Relaxed structures from a DFT study of interstitial H in amorphous Ga2O3

They can include metastable forms and reference structures, such as a clean host or a free molecule. Learned potentials proposed many of the starting structures, and made any amorphous part.

A periodic cell (72 Ga, 1 H and 108 O atoms, charge -1), relaxed in HSE06:
181
Lattice="12.8654 0 0 0 12.8654 0 0 0 12.8654" pbc="T T T"
Ga 8.803 3.421 0.018
O 7.543 4.783 0.096
O 5.079 11.257 0.08
O 12.745 12.006 0.098
Ga 10.654 6.218 0.216
O 6.38 7.135 0.307
Ga 5.824 4.238 0.442
O 2.475 9.933 0.356
Ga 6.901 11.206 0.387
O 3.35 0.845 0.541
Ga 1.825 1.96 0.705
O 1.895 5.932 0.738
O 12.101 9.245 0.675
Ga 7.001 1.332 0.765
Ga 2.11 8.101 0.937
Ga 7.887 6.563 1.068
O 9.769 10.149 1.111
Ga 5.16 8.148 1.207
Ga 11.462 11.094 1.158
O 12.726 4.06 1.449
Ga 4.334 12.348 1.361
O 8.318 2.382 1.479
Ga 11.492 1.419 1.738
O 2.458 3.354 1.806
O 3.591 7.582 1.929
O 10.643 12.669 1.869
O 5.855 0.519 1.972
O 0.484 1.391 1.97
O 10.965 6.219 2.005
O 5.869 9.502 2.136
O 7.564 11.394 2.127
O 5.441 3.98 2.241
Ga 1.555 4.988 2.248
Ga 12.28 8.848 2.476
Ga 8.521 9.878 2.495
O 8.296 5.598 2.593
O 8.29 8.077 2.592
O 10.688 2.772 2.708
O 1.176 8.396 2.651
Ga 11.607 4.572 2.838
O 12.275 10.697 2.875
O 3.814 11.662 2.949
Ga 3.829 3.472 3.138
O 5.82 6.661 3.053
Ga 6.727 4.861 3.361
Ga 8.99 2.422 3.477
O 3.084 5.231 3.458
Ga 9.865 6.74 3.458
Ga 6.784 12.67 3.462
O 0.327 5.344 3.628
Ga 9.936 12.33 3.56
O 8.511 0.602 3.725
Ga 1.132 1.638 3.663
O 2.996 1.765 3.749
Ga 4.059 6.875 3.66
O 11.116 8.264 3.77
Ga 5.25 9.893 3.791
O 9.438 10.609 3.949
O 7.422 3.222 3.988
O 10.546 5.113 4.248
Ga 7.229 7.375 4.163
O 3.808 8.818 4.236
Ga 1.988 9.015 4.218
Ga 3.176 12.793 4.22
O 1.294 12.818 4.315
O 11.416 0.047 4.483
Ga 0.006 11.494 4.468
O 6.129 11.312 4.564
O 12.857 2.491 4.819
O 5.853 0.828 4.851
O 4.635 3.592 4.879
O 8.971 7.385 4.951
O 6.368 8.76 4.963
Ga 10.422 9.475 5.042
O 6.876 5.684 5.066
O 1.518 10.495 5.141
Ga 6.176 2.544 5.193
O 9.916 2.598 5.314
Ga 0.591 6.142 5.299
O 1.7 7.589 5.37
Ga 11.376 1.514 5.592
O 4.136 6.546 5.595
O 11.8 10.527 5.727
Ga 10.48 4.347 5.883
Ga 3.65 4.807 5.897
O 3.72 12.225 5.872
O 1.744 4.736 6
Ga 5.585 12.229 6.165
Ga 0.711 3.29 6.351
O 12.033 6.422 6.396
Ga 7.496 4.991 6.612
O 9.542 9.184 6.599
O 6.848 3.246 6.705
Ga 3.155 7.709 6.662
O 9.278 5.349 6.821
Ga 9.271 7.263 6.834
Ga 6.446 8.886 6.763
Ga 2.497 11.206 6.837
O 11.846 3.628 6.943
O 1.569 1.91 7.13
O 3.033 9.469 7.216
O 11.652 0.738 7.283
O 6.147 10.603 7.303
O 8.98 11.913 7.271
Ga 12.524 10.45 7.412
O 7.532 7.582 7.482
O 6.366 0.189 7.607
O 0.888 11.816 7.606
O 4.077 4.519 7.673
O 5.068 8.184 7.891
O 0.262 8.792 7.86
Ga 12.108 7.106 8.142
Ga 10.221 12.821 8.124
Ga 5.747 3.6 8.207
O 2.38 6.909 8.181
O 4.67 2.06 8.271
Ga 2.913 2.376 8.307
O 6.704 5.219 8.261
Ga 7.482 11.645 8.278
O 10.342 7.667 8.416
Ga 9.737 9.456 8.422
Ga 0.363 0.731 8.511
O 3.628 11.597 8.454
Ga 4.26 9.799 8.738
O 11.066 10.802 8.659
Ga 11.613 3.8 8.835
Ga 6.153 6.88 8.789
O 12.39 5.465 9.076
Ga 1.633 8.398 9.146
O 9.883 3.904 9.243
Ga 3.142 5.486 9.181
O 8.182 10.014 9.219
Ga 6.017 0.973 9.275
O 12.698 2.41 9.374
O 6.9 2.628 9.421
O 2.325 3.749 9.362
O 9.601 0.989 9.473
O 2.072 1.07 9.485
Ga 8.731 2.658 9.707
O 4.749 6.137 9.886
Ga 3.218 12.56 9.926
O 7.32 12.569 9.948
O 2.969 9.222 10.002
O 12.421 12.688 10.036
O 0.209 7.68 10.067
O 5.309 10.207 10.291
O 6.738 7.631 10.411
Ga 6.958 9.453 10.501
Ga 11.471 11.035 10.522
O 4.638 0.746 10.6
Ga 1.268 2.775 10.598
Ga 0.298 5.901 10.735
O 2.183 5.887 10.821
O 0.195 10.149 11.022
Ga 8.758 0.24 11.119
O 10.625 9.326 11.118
O 0.211 4.144 11.424
O 2.76 11.606 11.378
O 8.649 2.19 11.527
Ga 5.33 6.896 11.527
O 10.384 12.201 11.562
Ga 12.118 0.515 11.749
Ga 12.359 8.527 11.711
Ga 3.895 10.048 11.722
O 0.841 1.588 12.02
Ga 4.221 1.798 12.03
O 2.87 3.109 11.994
O 12.006 6.697 12.036
O 7.685 9.872 12.169
Ga 2.818 5.018 12.317
O 4.405 8.341 12.304
Ga 1.278 10.956 12.284
O 4.638 5.295 12.429
H 1.184 7.978 12.5
Ga 9.404 9.173 12.467
O 7.626 12.803 12.627
O 5.792 2.464 12.705
Ga 11.977 3.568 12.718
O 10.33 4.434 12.704
O 11.266 1.85 12.805
O 9.226 7.341 12.863

A periodic cell (72 Ga and 108 O atoms), relaxed in r2SCAN:
180
Lattice="12.8654 0 0 0 12.8654 0 0 0 12.8654" pbc="T T T"
Ga 8.856 3.41 0.008
O 2.19 9.46 0.022
O 7.575 4.768 0.059
O 5.019 11.217 0.127
O 12.749 12 0.093
Ga 10.725 6.233 0.208
O 6.459 7.133 0.293
Ga 5.848 4.245 0.443
Ga 6.848 11.219 0.404
O 3.349 0.903 0.53
O 12.187 9.223 0.588
Ga 1.822 1.99 0.731
O 1.843 6.141 0.701
Ga 7.019 1.354 0.755
Ga 7.954 6.494 1.029
Ga 2.188 7.98 1.096
O 9.8 10.103 1.107
Ga 11.442 11.108 1.138
Ga 5.28 8.175 1.202
Ga 4.342 12.412 1.35
O 12.768 4.133 1.439
O 8.352 2.384 1.478
O 2.526 3.511 1.614
Ga 11.466 1.421 1.752
O 10.613 12.671 1.859
O 5.86 0.559 1.971
O 0.471 1.448 1.977
O 11.025 6.26 1.994
O 3.727 7.622 1.978
O 7.599 11.445 2.12
O 5.47 3.997 2.24
Ga 1.537 5.064 2.214
O 5.982 9.508 2.179
Ga 12.301 8.855 2.427
Ga 8.498 9.882 2.485
O 8.359 5.565 2.572
O 8.353 8.061 2.589
O 10.707 2.809 2.706
O 1.203 8.383 2.688
Ga 11.621 4.595 2.842
O 12.311 10.707 2.819
O 3.786 11.697 2.921
Ga 3.825 3.533 3.085
O 5.885 6.666 3.066
Ga 6.771 4.877 3.359
O 3.08 5.286 3.387
Ga 9.905 6.791 3.435
Ga 9.009 2.458 3.501
Ga 6.788 12.699 3.462
O 2.949 1.833 3.64
O 0.344 5.372 3.631
Ga 9.91 12.334 3.568
Ga 1.082 1.667 3.689
Ga 4.126 6.879 3.691
O 8.507 0.632 3.76
O 11.165 8.286 3.755
Ga 5.286 9.9 3.818
O 9.425 10.604 3.946
O 7.418 3.226 3.984
O 10.552 5.154 4.237
Ga 7.289 7.388 4.173
Ga 3.167 12.848 4.186
O 3.836 8.846 4.279
Ga 2.003 9.018 4.286
O 1.284 12.846 4.319
O 11.416 0.091 4.443
Ga 12.852 11.51 4.443
O 6.135 11.339 4.59
O 5.779 0.858 4.815
O 12.837 2.539 4.843
O 4.616 3.615 4.849
O 9.038 7.462 4.962
O 6.418 8.778 4.966
Ga 10.387 9.447 5.045
O 6.96 5.697 5.076
Ga 6.153 2.566 5.173
O 1.486 10.513 5.152
O 9.921 2.66 5.314
Ga 0.637 6.144 5.308
O 1.75 7.583 5.417
Ga 11.354 1.542 5.595
O 4.184 6.526 5.581
O 11.757 10.56 5.693
Ga 10.548 4.42 5.89
Ga 3.674 4.798 5.928
O 3.669 12.27 5.86
O 1.773 4.719 6.003
Ga 5.525 12.287 6.14
Ga 0.72 3.293 6.396
O 12.039 6.376 6.381
Ga 7.542 4.957 6.623
O 6.837 3.231 6.702
Ga 3.264 7.712 6.701
O 9.586 9.191 6.664
O 9.314 5.374 6.84
Ga 6.432 8.863 6.769
Ga 2.449 11.245 6.841
Ga 9.276 7.279 6.859
O 11.853 3.63 6.979
O 1.535 1.862 7.151
O 3.022 9.501 7.213
O 8.878 11.94 7.176
O 11.608 0.744 7.277
O 6.009 10.545 7.386
Ga 12.469 10.469 7.382
O 7.538 7.598 7.508
O 6.314 0.168 7.599
O 0.838 11.828 7.621
O 4.143 4.576 7.691
O 5.021 8.1 7.827
O 0.218 8.801 7.833
Ga 10.135 12.816 8.045
Ga 12.108 7.094 8.116
Ga 5.759 3.602 8.226
O 2.383 6.907 8.171
O 4.651 2.068 8.282
Ga 2.889 2.334 8.33
O 6.774 5.196 8.287
Ga 7.439 11.627 8.265
Ga 0.317 0.751 8.518
O 10.348 7.631 8.472
Ga 9.741 9.413 8.509
O 3.565 11.658 8.476
Ga 4.324 9.888 8.645
O 11.003 10.855 8.628
Ga 6.16 6.848 8.78
Ga 11.593 3.813 8.862
O 12.382 5.484 9.097
Ga 1.646 8.436 9.068
Ga 3.158 5.49 9.178
O 8.162 10.028 9.216
Ga 5.973 0.95 9.28
O 2.259 3.787 9.266
O 9.858 3.914 9.259
O 12.672 2.425 9.419
O 6.881 2.599 9.432
O 9.576 0.959 9.45
O 2.047 1.082 9.548
Ga 8.72 2.641 9.698
O 4.783 6.096 9.908
O 3.01 9.227 9.928
O 7.285 12.549 9.936
Ga 3.16 12.536 10.008
O 0.267 7.714 10.077
O 12.425 12.721 10.063
O 5.297 10.233 10.266
O 6.745 7.644 10.388
Ga 6.938 9.469 10.505
Ga 11.402 11.128 10.469
O 4.616 0.704 10.628
Ga 1.292 2.804 10.593
Ga 0.342 5.929 10.725
O 2.226 5.924 10.836
O 0.084 10.166 10.91
O 10.501 9.337 11.027
Ga 8.725 0.231 11.108
O 8.656 2.174 11.524
O 0.277 4.193 11.458
Ga 5.378 6.879 11.531
O 2.716 11.526 11.467
Ga 12.191 8.563 11.555
Ga 3.831 9.92 11.589
O 10.355 12.211 11.592
Ga 12.132 0.549 11.767
O 2.906 3.159 11.859
Ga 4.227 1.84 12.005
O 0.832 1.65 12.055
O 12.107 6.76 12.068
O 7.64 9.872 12.192
Ga 1.165 10.849 12.231
Ga 2.83 5.032 12.33
O 4.497 8.349 12.311
O 4.633 5.345 12.512
Ga 9.349 9.163 12.458
O 7.579 12.803 12.606
O 5.805 2.484 12.685
Ga 12.023 3.565 12.718
O 10.378 4.451 12.687
O 11.25 1.869 12.817
O 9.269 7.321 12.823

A periodic cell (72 Ga, 1 H and 108 O atoms, charge +1), relaxed in r2SCAN:
181
Lattice="12.8654 0 0 0 12.8654 0 0 0 12.8654" pbc="T T T"
O 7.664 4.777 0.048
O 12.77 12.028 0.055
Ga 10.747 6.208 0.171
O 5.002 11.2 0.16
Ga 5.924 4.273 0.386
O 6.502 7.106 0.376
O 12.167 9.3 0.446
Ga 6.839 11.198 0.442
O 3.403 0.947 0.516
O 1.855 6.255 0.569
Ga 7.023 1.348 0.748
Ga 1.939 2.043 1.01
O 2.629 3.828 1.048
Ga 8.041 6.49 1.048
Ga 2.226 7.997 1.015
Ga 11.314 11.204 0.984
O 9.784 10.059 1.103
Ga 5.331 8.155 1.294
Ga 4.34 12.444 1.364
O 8.363 2.375 1.473
O 12.824 4.123 1.466
Ga 11.437 1.439 1.736
O 10.516 12.723 1.805
O 5.853 0.56 1.982
O 0.415 1.426 2.007
O 11.017 6.224 1.967
Ga 1.516 5.176 2.065
O 3.713 7.764 2.053
O 7.629 11.475 2.146
O 5.495 4.106 2.19
O 6.072 9.518 2.207
Ga 12.255 8.942 2.3
O 1.137 8.359 2.539
Ga 8.485 9.873 2.492
O 8.393 5.569 2.602
O 8.395 8.044 2.604
O 10.695 2.848 2.678
O 12.222 10.785 2.671
O 3.795 11.513 2.848
Ga 11.641 4.601 2.853
O 2.698 2.23 3.01
Ga 3.84 3.698 2.98
O 5.894 6.73 3.072
O 3.052 5.365 3.244
Ga 6.799 4.929 3.353
Ga 9.974 6.822 3.445
Ga 8.995 2.483 3.484
Ga 9.836 12.332 3.517
Ga 6.77 12.737 3.481
O 0.375 5.415 3.581
Ga 1.083 1.73 3.71
Ga 4.14 6.888 3.695
O 11.202 8.326 3.687
O 8.478 0.666 3.77
Ga 5.301 9.909 3.817
O 7.399 3.266 3.966
O 9.415 10.593 3.963
Ga 2 8.89 4.091
Ga 7.352 7.422 4.176
Ga 2.749 11.909 4.244
O 1.218 0.042 4.333
O 10.606 5.193 4.271
Ga 12.722 11.557 4.303
O 11.342 0.107 4.405
O 3.851 8.864 4.389
O 6.07 11.387 4.606
O 1.528 10.535 4.652
O 5.791 0.927 4.829
O 4.53 3.62 4.804
O 12.819 2.545 4.885
O 6.488 8.835 4.944
O 9.117 7.552 4.99
Ga 6.121 2.644 5.147
O 6.979 5.76 5.082
Ga 10.389 9.417 5.051
O 9.912 2.679 5.301
Ga 0.616 6.135 5.279
O 1.707 7.612 5.363
Ga 11.329 1.537 5.597
O 4.135 6.503 5.556
O 11.836 10.54 5.619
Ga 10.53 4.417 5.913
O 3.58 12.117 5.887
O 1.762 4.699 5.982
Ga 3.652 4.783 5.959
Ga 5.438 12.411 6.077
O 12.056 6.368 6.403
Ga 0.696 3.295 6.457
Ga 3.231 7.769 6.619
O 6.768 3.338 6.683
Ga 7.505 5.053 6.678
Ga 6.452 8.884 6.738
O 9.295 5.399 6.846
O 9.813 9.175 6.785
Ga 9.355 7.305 6.897
O 11.83 3.624 7.027
O 1.477 1.793 7.145
O 8.819 11.965 7.114
Ga 2.506 11.342 7.186
O 11.572 0.725 7.285
O 2.887 9.516 7.32
Ga 12.397 10.477 7.364
O 7.554 7.593 7.465
O 5.989 10.485 7.482
O 6.233 0.128 7.592
O 4.165 4.631 7.73
O 5.005 8.107 7.74
O 0.801 11.818 7.659
O 0.156 8.825 7.838
Ga 10.096 12.756 8.036
O 2.336 6.922 8.076
Ga 12.129 7.068 8.144
Ga 5.758 3.579 8.25
Ga 7.421 11.594 8.229
O 4.619 2.074 8.294
Ga 2.852 2.286 8.304
O 6.709 5.23 8.378
Ga 0.261 0.792 8.538
O 10.357 7.532 8.565
O 10.988 10.917 8.648
O 3.631 11.652 8.625
Ga 6.203 6.938 8.741
Ga 9.832 9.329 8.719
Ga 4.402 9.857 8.687
Ga 11.589 3.803 8.914
O 2.041 3.795 8.992
Ga 2.981 5.434 9.046
Ga 1.664 8.495 8.98
O 12.386 5.467 9.138
O 9.838 3.853 9.248
O 8.176 9.982 9.202
Ga 5.976 0.908 9.282
O 6.902 2.549 9.396
O 9.601 0.862 9.499
O 12.659 2.413 9.518
O 2.047 1.071 9.554
Ga 8.747 2.553 9.724
O 4.548 6.538 9.848
H 4.015 7.378 9.845
O 3.127 9.042 9.943
O 7.282 12.498 9.903
O 0.34 7.709 10.048
Ga 3.179 12.586 10.122
O 12.444 12.774 10.146
O 5.319 10.203 10.326
O 6.772 7.632 10.397
Ga 6.981 9.493 10.523
Ga 11.409 11.221 10.49
Ga 1.391 2.859 10.579
O 4.682 0.66 10.664
Ga 0.387 5.935 10.741
O 2.267 5.83 10.772
O 0.059 10.179 10.844
O 10.454 9.24 10.891
Ga 8.717 0.126 11.129
O 3.176 3.221 11.351
O 8.664 2.111 11.547
O 0.367 4.208 11.483
Ga 12.172 8.554 11.453
O 2.686 11.489 11.464
Ga 5.487 6.935 11.627
Ga 3.875 9.944 11.672
O 10.191 11.93 11.665
Ga 12.489 0.677 11.812
Ga 4.258 1.883 11.965
O 12.111 6.769 12.028
O 1.076 1.773 12.161
O 7.636 9.843 12.223
Ga 1.122 10.793 12.22
Ga 2.897 4.924 12.3
O 4.745 5.332 12.327
O 4.548 8.356 12.392
Ga 9.375 9.171 12.411
O 7.521 12.778 12.598
O 5.833 2.501 12.694
Ga 12.113 3.561 12.726
O 10.445 4.411 12.669
O 11.367 1.848 12.768
O 9.304 7.322 12.806
Ga 8.909 3.381 12.859
O 2.234 9.487 12.854

A periodic cell (72 Ga, 1 H and 108 O atoms, charge +1), relaxed in HSE06:
181
Lattice="12.8654 0 0 0 12.8654 0 0 0 12.8654" pbc="T T T"
O 7.652 4.792 0.083
O 12.774 12.027 0.055
Ga 10.72 6.207 0.173
O 5.008 11.212 0.154
Ga 5.917 4.278 0.404
O 6.48 7.112 0.39
Ga 6.841 11.209 0.428
O 3.405 0.958 0.51
O 12.187 9.294 0.477
O 1.848 6.262 0.571
Ga 7.019 1.35 0.738
Ga 1.937 2.05 0.995
O 2.61 3.834 1.042
Ga 2.22 8.003 1.022
Ga 11.359 11.19 1.021
Ga 8.023 6.532 1.074
O 9.808 10.077 1.095
Ga 5.308 8.178 1.285
Ga 4.336 12.449 1.355
O 8.356 2.376 1.462
O 12.811 4.126 1.452
Ga 11.445 1.445 1.722
O 10.559 12.716 1.826
O 5.863 0.545 1.968
O 0.419 1.442 1.999
O 10.996 6.211 1.968
O 3.708 7.744 2.044
Ga 1.513 5.174 2.055
O 7.625 11.454 2.135
O 5.489 4.107 2.205
O 6.034 9.526 2.208
Ga 12.267 8.927 2.321
Ga 8.523 9.885 2.481
O 8.379 5.609 2.625
O 8.376 8.07 2.6
O 1.147 8.361 2.558
O 10.694 2.836 2.677
O 12.239 10.766 2.7
Ga 11.64 4.599 2.841
O 3.765 11.545 2.83
O 2.691 2.245 3.009
Ga 3.836 3.702 2.998
O 5.89 6.726 3.086
O 3.047 5.363 3.241
Ga 6.794 4.937 3.362
Ga 8.994 2.472 3.47
Ga 9.968 6.797 3.454
Ga 9.855 12.337 3.525
Ga 6.776 12.723 3.463
O 0.376 5.408 3.569
O 8.484 0.656 3.747
Ga 1.085 1.724 3.701
Ga 4.137 6.885 3.692
O 11.185 8.317 3.683
Ga 5.317 9.889 3.833
O 7.414 3.276 3.962
O 9.437 10.598 3.956
Ga 2.011 8.894 4.107
Ga 7.348 7.422 4.17
Ga 2.748 11.919 4.239
O 1.213 0.037 4.318
O 10.613 5.172 4.268
Ga 12.733 11.543 4.328
O 11.345 0.074 4.444
O 3.856 8.854 4.37
O 6.048 11.395 4.597
O 1.546 10.539 4.665
O 5.813 0.939 4.809
O 4.527 3.617 4.812
O 12.825 2.523 4.891
O 9.107 7.527 4.978
O 6.496 8.832 4.96
Ga 10.402 9.419 5.045
Ga 6.129 2.654 5.133
O 6.965 5.761 5.089
O 9.919 2.654 5.298
Ga 0.631 6.128 5.263
O 1.708 7.613 5.37
Ga 11.339 1.523 5.599
O 4.114 6.502 5.555
O 11.864 10.499 5.637
Ga 10.514 4.388 5.902
O 3.576 12.135 5.881
O 1.761 4.69 5.976
Ga 3.65 4.783 5.965
Ga 5.426 12.445 6.049
O 12.07 6.382 6.372
Ga 0.693 3.29 6.453
Ga 3.225 7.76 6.635
O 6.764 3.341 6.672
Ga 7.499 5.055 6.677
O 9.291 5.388 6.829
Ga 6.452 8.862 6.751
O 9.776 9.171 6.753
Ga 9.343 7.295 6.88
O 11.834 3.648 7.022
O 8.823 11.958 7.141
O 1.474 1.799 7.153
Ga 2.522 11.333 7.182
O 11.573 0.727 7.292
O 2.924 9.516 7.303
Ga 12.424 10.459 7.384
O 7.556 7.577 7.472
O 6.003 10.45 7.514
O 6.215 0.104 7.58
O 4.161 4.628 7.732
O 5.012 8.082 7.749
O 0.816 11.804 7.652
O 0.169 8.804 7.885
Ga 10.095 12.77 8.042
O 2.342 6.919 8.097
Ga 12.124 7.064 8.097
Ga 5.755 3.575 8.236
Ga 7.411 11.585 8.229
O 4.616 2.074 8.278
Ga 2.849 2.275 8.311
O 6.703 5.223 8.371
Ga 0.261 0.8 8.543
O 10.366 7.552 8.526
O 10.999 10.899 8.641
O 3.634 11.643 8.626
Ga 9.822 9.342 8.67
Ga 4.416 9.853 8.683
Ga 6.204 6.924 8.751
Ga 11.603 3.831 8.912
O 2.056 3.786 9.001
Ga 1.672 8.468 9.027
Ga 2.982 5.424 9.057
O 12.399 5.507 9.13
O 8.186 9.977 9.213
Ga 5.976 0.913 9.262
O 9.858 3.865 9.264
O 6.904 2.55 9.373
O 9.577 0.886 9.48
O 2.045 1.06 9.55
O 12.667 2.429 9.499
Ga 8.746 2.576 9.717
H 4.027 7.366 9.839
O 4.546 6.526 9.859
O 3.143 9.049 9.937
O 7.274 12.508 9.888
O 0.394 7.733 10.144
Ga 3.186 12.584 10.114
O 12.424 12.783 10.139
O 5.33 10.19 10.328
O 6.763 7.623 10.404
Ga 6.988 9.481 10.525
Ga 11.396 11.214 10.489
O 4.676 0.68 10.645
Ga 1.383 2.871 10.581
O 2.26 5.802 10.778
Ga 0.379 5.949 10.757
O 10.47 9.243 10.916
O 0.048 10.198 10.866
Ga 8.706 0.141 11.108
O 3.166 3.219 11.364
O 8.651 2.134 11.536
O 0.326 4.207 11.458
Ga 12.178 8.563 11.486
O 2.696 11.486 11.456
Ga 5.481 6.935 11.638
O 10.168 11.946 11.622
Ga 3.882 9.945 11.661
Ga 12.486 0.673 11.809
Ga 4.26 1.888 11.959
O 12.078 6.766 12.032
O 1.068 1.774 12.151
O 7.642 9.847 12.222
Ga 1.134 10.799 12.216
Ga 2.901 4.925 12.306
O 4.744 5.33 12.336
O 4.544 8.361 12.385
Ga 9.381 9.184 12.412
O 7.521 12.787 12.587
O 5.826 2.509 12.703
Ga 12.092 3.569 12.717
O 10.426 4.412 12.677
O 11.372 1.849 12.762
O 9.291 7.338 12.827
Ga 8.885 3.395 12.854
O 2.236 9.492 12.86

A periodic cell (72 Ga, 1 H and 108 O atoms, charge +1), relaxed in r2SCAN:
181
Lattice="12.8654 0 0 0 12.8654 0 0 0 12.8654" pbc="T T T"
O 7.66 4.77 0.026
O 2.217 9.525 0.021
O 4.988 11.188 0.146
O 12.774 12.059 0.078
Ga 10.684 6.201 0.159
O 6.481 7.143 0.269
Ga 5.93 4.262 0.385
Ga 6.826 11.18 0.433
O 3.386 0.94 0.521
O 12.184 9.306 0.468
O 1.825 6.251 0.59
Ga 7.027 1.334 0.75
Ga 1.926 2.013 1.048
Ga 7.978 6.509 1.007
Ga 2.204 8.018 1.027
Ga 11.33 11.208 1.003
O 2.609 3.807 1.149
O 9.798 10.064 1.084
Ga 5.287 8.138 1.204
Ga 4.329 12.425 1.357
O 8.368 2.367 1.464
O 12.815 4.127 1.465
Ga 11.422 1.448 1.728
O 10.522 12.723 1.824
O 11.002 6.241 1.946
O 5.848 0.538 1.971
O 0.395 1.413 2.027
O 3.701 7.735 2.024
Ga 1.486 5.193 2.107
O 6.014 9.495 2.147
O 7.613 11.444 2.143
O 5.487 4.073 2.183
Ga 12.245 8.932 2.317
Ga 8.517 9.876 2.48
O 8.368 5.584 2.554
O 8.375 8.056 2.59
O 1.12 8.328 2.564
O 10.687 2.846 2.681
O 12.219 10.776 2.693
Ga 11.601 4.61 2.821
O 3.778 11.502 2.842
Ga 3.817 3.679 2.949
O 2.697 2.176 3.033
O 5.885 6.71 3.035
Ga 6.79 4.913 3.321
O 3.035 5.358 3.275
Ga 9.932 6.828 3.418
Ga 8.995 2.476 3.489
Ga 9.84 12.332 3.537
Ga 6.762 12.71 3.474
O 0.333 5.417 3.581
Ga 1.075 1.702 3.727
Ga 4.143 6.897 3.675
O 11.178 8.316 3.688
O 8.471 0.657 3.766
Ga 5.282 9.891 3.771
O 7.397 3.253 3.941
O 9.425 10.589 3.964
Ga 1.984 8.874 4.114
O 10.544 5.184 4.224
Ga 7.321 7.419 4.153
Ga 2.744 11.896 4.248
Ga 12.717 11.535 4.334
O 1.209 0.025 4.371
O 3.83 8.85 4.357
O 11.334 0.08 4.451
O 6.064 11.351 4.587
O 1.523 10.523 4.654
O 5.779 0.884 4.817
O 4.531 3.591 4.753
O 12.815 2.53 4.896
O 6.432 8.804 4.935
O 6.976 5.74 5.04
O 9.082 7.564 4.978
Ga 6.109 2.605 5.103
Ga 10.374 9.4 5.062
O 9.924 2.692 5.306
Ga 0.628 6.131 5.259
O 1.679 7.621 5.412
O 4.125 6.509 5.54
Ga 11.32 1.535 5.61
O 11.852 10.488 5.646
Ga 10.559 4.455 5.888
Ga 3.649 4.774 5.872
O 3.582 12.081 5.887
O 1.754 4.707 5.958
Ga 5.444 12.361 6.08
O 12.012 6.331 6.32
Ga 0.694 3.307 6.437
O 6.8 3.263 6.631
Ga 7.534 4.978 6.593
Ga 3.238 7.751 6.653
Ga 6.391 8.862 6.734
O 9.302 5.403 6.819
O 9.807 9.162 6.796
Ga 9.267 7.314 6.893
O 11.843 3.665 7.03
O 8.83 11.975 7.109
O 1.506 1.867 7.2
Ga 2.504 11.338 7.2
O 11.591 0.759 7.308
O 2.823 9.498 7.346
Ga 12.401 10.451 7.397
O 7.502 7.602 7.468
O 5.966 10.48 7.468
O 6.234 0.116 7.586
O 4.169 4.528 7.612
O 0.796 11.805 7.675
O 4.954 8.09 7.757
O 0.09 8.764 7.948
Ga 12.044 7.053 8.019
Ga 10.105 12.766 8.033
O 2.372 6.907 8.127
Ga 5.809 3.562 8.208
Ga 7.425 11.588 8.22
O 4.646 2.078 8.343
Ga 2.893 2.395 8.335
O 6.766 5.19 8.266
Ga 0.279 0.849 8.561
O 10.315 7.506 8.557
O 10.988 10.921 8.649
O 3.636 11.671 8.623
Ga 6.155 6.85 8.743
Ga 9.828 9.319 8.739
Ga 4.385 9.844 8.721
Ga 11.605 3.859 8.906
Ga 3.217 5.471 9.022
Ga 1.687 8.496 8.993
O 2.156 3.906 9.118
O 12.404 5.559 9.114
O 8.179 9.995 9.2
Ga 5.993 0.912 9.28
O 9.873 3.888 9.299
O 6.947 2.542 9.369
O 9.622 0.874 9.493
O 12.704 2.501 9.524
O 2.069 1.139 9.585
Ga 8.777 2.565 9.717
O 4.756 6.138 9.851
O 7.295 12.505 9.895
O 3.069 9.177 9.97
Ga 3.186 12.61 10.115
O 12.444 12.831 10.145
O 0.581 7.781 10.315
O 5.322 10.229 10.334
O 6.732 7.65 10.351
Ga 6.968 9.478 10.503
Ga 11.401 11.262 10.481
Ga 1.424 2.889 10.606
O 4.694 0.67 10.676
Ga 0.316 5.993 10.749
O 2.346 5.94 10.865
O 10.462 9.254 10.882
O 0.037 10.244 10.861
H 2.603 6.867 11.011
Ga 8.71 0.138 11.125
O 8.666 2.11 11.538
O 3.165 3.242 11.457
O 0.45 4.301 11.509
Ga 5.402 6.884 11.508
Ga 12.196 8.602 11.499
O 2.689 11.548 11.488
Ga 3.857 9.953 11.655
O 10.205 11.974 11.667
Ga 12.462 0.694 11.829
Ga 4.266 1.873 11.983
O 12.001 6.787 11.983
O 1.015 1.85 12.202
O 7.635 9.852 12.201
Ga 1.132 10.839 12.216
O 4.434 8.289 12.323
Ga 2.909 4.883 12.445
Ga 9.364 9.175 12.391
O 4.694 5.363 12.481
O 7.519 12.765 12.599
O 5.842 2.491 12.693
Ga 12.151 3.571 12.706
O 10.458 4.398 12.654
O 11.344 1.875 12.768
O 9.265 7.335 12.794
Ga 8.915 3.374 12.851
